Relaxed structures: I4mm BaSrTi2O6(100) [perovskite (110)] on Pm-3m CsCl(110)

1 cell of BaSrTi2O6(100) on 2 of CsCl(110), with [010] along [1-10]; the film is strained by +3.8% and +3.2% in the plane and −1.0% along its normal. The learned potential PET-MAD placed the film on the substrate, for up to three pairs of terminations. DFT then relaxed up to 6 Å on each side of the interface, with the rest of the substrate held and the rest of the film rigid, and the same atoms of each slab alone.

The interface (7 Ba, 14 Cl, 14 Cs, 42 O, 7 Sr and 14 Ti atoms), relaxed in r2SCAN+rVV10:
98
Lattice="0 5.7877 0 -8.185 0 0 0 0 51.2" pbc="T T F"
Cs -8.181 -0.001 6.564
Cs -4.089 -0.001 6.564
Cl -6.138 2.89 6.585
Cl -2.046 2.89 6.585
Cl -6.141 0.001 9.431
Cl -2.049 0.001 9.431
Cs -8.177 2.9 9.453
Cs -4.085 2.9 9.453
Cs -4.092 0 12.364
Cs 0 0 12.364
Cl -6.139 2.894 12.364
Cl -2.046 2.894 12.364
Cl -6.139 0 15.257
Cl -2.046 0 15.257
Cs -4.092 2.894 15.257
Cs 0 2.894 15.257
Cs -4.092 0 18.151
Cs 0 0 18.151
Cl -6.139 2.894 18.151
Cl -2.046 2.894 18.151
Cl -6.123 5.783 20.986
Cl -2.046 5.783 20.96
Cs -4.076 2.903 21.095
Cs -0.008 2.894 21.108
Cs -8.173 0.048 23.838
Cs -4.064 0.079 23.837
Cl -2.051 2.77 24.194
Cl -6.147 2.685 24.515
O -6.189 5.407 25.888
O -1.949 5.408 25.87
Ba -4.017 3.888 26.84
O -4.096 1.159 27.045
O -0.017 1.234 27.028
Sr -8.087 3.849 26.97
Ti -6.014 0.883 27.073
Ti -1.902 0.873 27.084
O -6.156 2.772 28.206
O -1.987 2.774 28.192
O -6.058 5.587 28.53
O -2.035 5.582 28.53
Ti -5.958 3.872 29.709
Ti -1.879 3.866 29.712
O -4.113 3.986 29.692
O -0.028 3.999 29.739
Sr -3.977 0.974 29.771
Ba -8.088 1.059 29.768
O -6.11 2.547 31.049
O -2.041 2.522 31.024
O -6.114 5.425 31.168
O -2.04 5.437 31.16
Ti -5.966 0.944 32.489
Ti -1.878 0.947 32.49
O -4.123 1.09 32.482
O -0.035 1.105 32.484
Sr -8.027 3.871 32.491
Ba -3.984 3.907 32.488
O -6.117 5.45 33.844
O -6.134 2.571 33.866
O -2.024 2.555 33.88
O -2.04 5.466 33.858
Ba -8.076 1.014 35.249
O -4.127 3.998 35.245
O -0.031 3.984 35.243
Sr -3.935 0.977 35.253
Ti -5.971 3.841 35.251
Ti -1.873 3.837 35.251
O -6.132 2.573 36.62
O -2.024 2.556 36.605
O -6.116 5.448 36.642
O -2.041 5.465 36.627
Ti -5.966 0.944 38.012
Ti -1.878 0.947 38.012
O -4.123 1.09 38.005
O -0.035 1.105 38.006
Sr -8.027 3.871 38.014
Ba -3.984 3.907 38.011
O -6.134 2.571 39.389
O -2.024 2.555 39.403
O -6.117 5.45 39.367
O -2.04 5.466 39.381
Ba -8.077 0.99 40.74
Sr -3.903 1.016 40.745
Ti -1.868 3.829 40.793
Ti -5.96 3.916 40.768
O -0.016 3.921 40.769
O -4.145 4.024 40.784
O -6.004 2.341 41.972
O -2.023 5.494 41.952
O -2.052 2.69 42.244
O -6.195 5.143 42.381
Ti -5.959 1.226 43.41
Ti -1.883 0.668 43.47
O -4.055 0.963 43.477
O -0.063 1.122 43.453
Sr -8.078 3.758 43.49
Ba -4.033 3.906 43.667
O -6.136 2.471 44.618
O -1.854 5.104 44.574

The strained slab of I4mm BaSrTi2O6(100) [perovskite (110)] alone (7 Ba, 42 O, 7 Sr and 14 Ti atoms), relaxed in r2SCAN+rVV10:
70
Lattice="0 5.7877 0 -8.185 0 0 0 0 32" pbc="T T F"
O -6.2 5.29 6.678
O -1.877 5.295 6.653
Ba -4.011 3.962 7.551
O -4.104 1.145 7.743
Ti -6.035 0.816 7.801
Ti -1.887 0.82 7.785
O -8.177 1.257 7.757
Sr -8.104 3.951 7.785
O -6.132 2.781 8.933
O -1.999 2.778 8.927
O -6.062 5.586 9.289
O -2.019 5.59 9.268
Ti -5.948 3.862 10.442
Ti -1.891 3.857 10.447
O -4.1 4.002 10.425
Sr -3.967 0.991 10.496
Ba -8.091 1.071 10.511
O -0.031 3.996 10.473
O -6.101 2.544 11.781
O -2.046 2.52 11.761
O -6.117 5.425 11.911
O -2.039 5.442 11.897
Ti -5.965 0.945 13.229
Ti -1.877 0.948 13.229
O -4.123 1.091 13.222
O -0.034 1.106 13.223
Sr -8.026 3.872 13.231
Ba -3.983 3.908 13.227
O -6.133 2.572 14.605
O -2.023 2.556 14.62
O -6.116 5.451 14.584
O -2.039 5.468 14.598
Ba -8.075 1.015 15.989
Sr -3.934 0.978 15.992
Ti -5.97 3.842 15.99
Ti -1.873 3.839 15.99
O -4.127 3.999 15.985
O -0.03 3.985 15.983
O -2.024 2.557 17.345
O -6.132 2.574 17.359
O -6.116 5.449 17.381
O -2.041 5.466 17.367
O -4.123 1.091 18.744
O -0.034 1.106 18.746
Ti -5.965 0.945 18.752
Ti -1.877 0.948 18.752
Sr -8.026 3.872 18.754
Ba -3.983 3.908 18.75
O -6.133 2.572 20.128
O -2.023 2.556 20.142
O -6.116 5.451 20.106
O -2.039 5.468 20.121
Ba -8.076 0.991 21.48
Sr -3.902 1.017 21.485
Ti -1.867 3.83 21.533
Ti -5.959 3.917 21.508
O -0.015 3.922 21.508
O -4.144 4.025 21.524
O -6.003 2.342 22.711
O -2.022 5.495 22.691
O -2.051 2.691 22.984
O -6.194 5.144 23.12
Ti -5.958 1.227 24.149
Ti -1.882 0.67 24.209
O -4.054 0.964 24.216
O -0.062 1.123 24.192
Sr -8.077 3.759 24.23
Ba -4.033 3.907 24.407
O -1.853 5.105 25.314
O -6.135 2.472 25.357
